Relaxed structures: Fm-3m AcH2(111) on P-3m1 MgBr2(0001)

7 cells of AcH2(111) on 9 of MgBr2(0001), with [12-3] along [11-20]; the film is strained by +3.9% and +3.9% in the plane and −1.4% along its normal. The learned potential PET-MAD placed the film on the substrate, for up to three pairs of terminations. DFT then relaxed up to 6 Å on each side of the interface, with the rest of the substrate held and the rest of the film rigid, and the same atoms of each slab alone.

The interface (28 Ac, 54 Br, 56 H and 27 Mg atoms), relaxed in r2SCAN+rVV10:
165
Lattice="11.4709 0 0 -5.7354 9.9341 0 0 0 43.2" pbc="T T F"
Br 1.914 1.105 6.918
Br 5.737 1.105 6.918
Br 9.561 1.105 6.918
Br 0.002 4.416 6.918
Br 3.826 4.416 6.918
Br 7.649 4.416 6.918
Br -1.91 7.728 6.918
Br 1.914 7.728 6.918
Br 5.737 7.728 6.918
Mg 0 0.002 8.421
Mg 3.824 0.002 8.421
Mg 7.648 0.002 8.421
Mg -1.912 3.314 8.421
Mg 1.912 3.314 8.421
Mg 5.736 3.314 8.421
Mg -3.823 6.625 8.421
Mg 0 6.625 8.421
Mg 3.824 6.625 8.421
Br 0.003 2.209 9.916
Br 3.826 2.209 9.916
Br 7.65 2.209 9.916
Br -1.909 5.52 9.916
Br 1.914 5.52 9.916
Br 5.738 5.52 9.916
Br -3.821 8.832 9.916
Br 0.002 8.832 9.916
Br 3.826 8.832 9.916
Br 1.912 1.104 13.175
Br 5.735 1.104 13.175
Br 9.559 1.104 13.175
Br 0 4.415 13.175
Br 3.824 4.415 13.175
Br 7.647 4.415 13.175
Br -1.912 7.726 13.175
Br 1.912 7.726 13.175
Br 5.735 7.726 13.175
Mg 0 0 14.673
Mg 3.824 0 14.673
Mg 7.647 0 14.673
Mg -1.912 3.311 14.673
Mg 1.912 3.311 14.673
Mg 5.735 3.311 14.673
Mg -3.824 6.623 14.673
Mg 0 6.623 14.673
Mg 3.824 6.623 14.673
Br 0 2.208 16.17
Br 3.824 2.208 16.17
Br 7.647 2.208 16.17
Br -1.912 5.519 16.17
Br 1.912 5.519 16.17
Br 5.735 5.519 16.17
Br -3.824 8.83 16.17
Br 0 8.83 16.17
Br 3.824 8.83 16.17
Br 1.919 1.063 19.262
Br 5.723 1.098 19.317
Br 9.523 1.123 19.268
Br 0.029 4.44 19.275
Br 3.843 4.406 19.299
Br 7.643 4.434 19.3
Br -1.908 7.708 19.323
Br 1.907 7.736 19.323
Br 5.709 7.707 19.294
Mg 11.444 0.002 20.73
Mg -1.894 3.33 20.746
Mg 1.927 3.283 20.737
Mg 7.634 0.031 20.798
Mg 5.731 3.313 20.8
Mg 0.026 6.613 20.811
Mg 3.827 6.624 20.801
Mg 7.635 6.609 20.799
Mg -1.937 9.905 20.795
Br 0.016 2.204 22.21
Br 3.793 2.144 22.294
Br 7.655 2.266 22.3
Br -1.855 5.508 22.305
Br 1.965 5.486 22.301
Br 5.728 5.516 22.34
Br -3.892 8.794 22.285
Br -0.01 8.827 22.322
Br 3.79 8.897 22.289
H 3.956 3.65 25.048
H 8.014 5.029 25.036
H 0.633 6.465 25.048
H 7.226 0.739 25.057
H 4.79 7.838 25.058
H -2.57 9.321 25.071
H -0.163 2.194 25.198
Ac 9.685 0.273 25.806
Ac 2.318 1.74 25.807
Ac 6.415 3.131 25.793
Ac -1 4.567 25.807
Ac 3.106 5.97 25.796
Ac -4.242 7.416 25.794
Ac -0.148 8.817 25.817
H 4.773 1.261 26.449
H 8.858 2.652 26.448
H 1.472 4.095 26.448
H 5.588 5.507 26.437
H -5.053 9.77 26.448
H -1.799 6.931 26.451
H 2.31 8.33 26.452
H 9.694 0.309 28.241
H 2.305 1.724 28.238
H 6.406 3.142 28.228
H -0.962 4.55 28.242
H 3.137 5.982 28.235
H -4.24 7.394 28.23
H -0.146 8.818 28.268
Ac 4.769 1.245 29.046
Ac 8.865 2.663 29.048
Ac 1.498 4.086 29.049
Ac 5.591 5.5 29.04
Ac -1.784 6.915 29.045
Ac 2.318 8.34 29.047
Ac -5.058 9.752 29.049
H 7.228 0.772 29.872
H -0.146 2.191 29.872
H 3.951 3.61 29.872
H 8.047 5.03 29.872
H 0.673 6.449 29.872
H 4.77 7.868 29.872
H -2.604 9.287 29.872
H 4.775 1.247 31.615
H 8.872 2.666 31.615
H 1.498 4.086 31.615
H 5.594 5.505 31.615
H -1.78 6.924 31.615
H 2.317 8.343 31.615
H -5.057 9.762 31.615
Ac 7.235 0.776 32.358
Ac -0.139 2.195 32.358
Ac 3.957 3.614 32.358
Ac 8.054 5.033 32.358
Ac 0.68 6.453 32.358
Ac 4.777 7.872 32.358
Ac -2.597 9.291 32.358
H 9.691 0.305 33.22
H 2.317 1.724 33.22
H 6.414 3.143 33.22
H -0.96 4.562 33.22
H 3.136 5.982 33.22
H -4.238 7.401 33.22
H -0.141 8.82 33.22
H 7.229 0.783 34.945
H -0.145 2.203 34.945
H 3.952 3.622 34.945
H 8.048 5.041 34.945
H 0.674 6.46 34.945
H 4.771 7.879 34.945
H -2.603 9.298 34.945
Ac 9.692 0.31 35.713
Ac 2.318 1.729 35.713
Ac 6.415 3.148 35.713
Ac -0.96 4.567 35.713
Ac 3.137 5.986 35.713
Ac -4.237 7.405 35.713
Ac -0.14 8.825 35.713
H 4.774 1.256 36.42
H 8.87 2.675 36.42
H 1.496 4.094 36.42
H 5.593 5.513 36.42
H -1.781 6.932 36.42
H 2.316 8.351 36.42
H -5.058 9.771 36.42

The strained slab of Fm-3m AcH2(111) alone (28 Ac and 56 H atoms), relaxed in r2SCAN+rVV10:
84
Lattice="11.4709 0 0 -5.7354 9.9341 0 0 0 25.6" pbc="T T F"
H 7.217 0.778 7.007
H -0.157 2.197 7.008
H 3.939 3.616 7.008
H 8.036 5.036 7.007
H 0.662 6.455 7.008
H 4.759 7.874 7.008
H -2.615 9.293 7.006
Ac 9.672 0.302 7.881
Ac 2.297 1.722 7.881
Ac 6.395 3.141 7.881
Ac -0.98 4.56 7.88
Ac 3.117 5.979 7.88
Ac -4.257 7.399 7.881
Ac -0.16 8.818 7.881
H 4.758 1.25 8.523
H 8.855 2.669 8.523
H 1.481 4.088 8.523
H 5.577 5.507 8.522
H -1.797 6.926 8.523
H 2.3 8.345 8.523
H -5.074 9.765 8.523
H 9.68 0.305 10.318
H 2.306 1.724 10.318
H 6.403 3.143 10.318
H -0.972 4.562 10.318
H 3.125 5.982 10.318
H -4.249 7.401 10.318
H -0.152 8.82 10.317
Ac 4.765 1.247 11.109
Ac 8.862 2.666 11.109
Ac 1.488 4.085 11.109
Ac 5.584 5.505 11.109
Ac -1.79 6.924 11.109
Ac 2.307 8.343 11.109
Ac -5.067 9.762 11.109
H 7.219 0.775 11.938
H -0.155 2.194 11.938
H 3.942 3.613 11.938
H 8.039 5.032 11.938
H 0.665 6.452 11.938
H 4.761 7.871 11.938
H -2.613 9.29 11.938
H 4.766 1.25 13.681
H 8.863 2.669 13.681
H 1.489 4.088 13.681
H 5.586 5.508 13.681
H -1.788 6.927 13.681
H 2.308 8.346 13.681
H -5.066 9.765 13.681
Ac 7.226 0.779 14.425
Ac -0.148 2.198 14.425
Ac 3.949 3.617 14.425
Ac 8.045 5.036 14.425
Ac 0.671 6.455 14.425
Ac 4.768 7.875 14.425
Ac -2.606 9.294 14.425
H 9.682 0.308 15.287
H 2.308 1.727 15.287
H 6.405 3.146 15.287
H -0.969 4.565 15.287
H 3.128 5.985 15.287
H -4.247 7.404 15.287
H -0.15 8.823 15.287
H 7.22 0.786 17.012
H -0.154 2.205 17.012
H 3.943 3.625 17.012
H 8.04 5.044 17.012
H 0.666 6.463 17.012
H 4.762 7.882 17.012
H -2.612 9.301 17.012
Ac 9.683 0.312 17.78
Ac 2.309 1.732 17.78
Ac 6.406 3.151 17.78
Ac -0.968 4.57 17.78
Ac 3.128 5.989 17.78
Ac -4.246 7.408 17.78
Ac -0.149 8.827 17.78
H 4.765 1.258 18.486
H 8.862 2.678 18.486
H 1.488 4.097 18.486
H 5.584 5.516 18.486
H -1.79 6.935 18.486
H 2.307 8.354 18.486
H -5.067 9.773 18.486
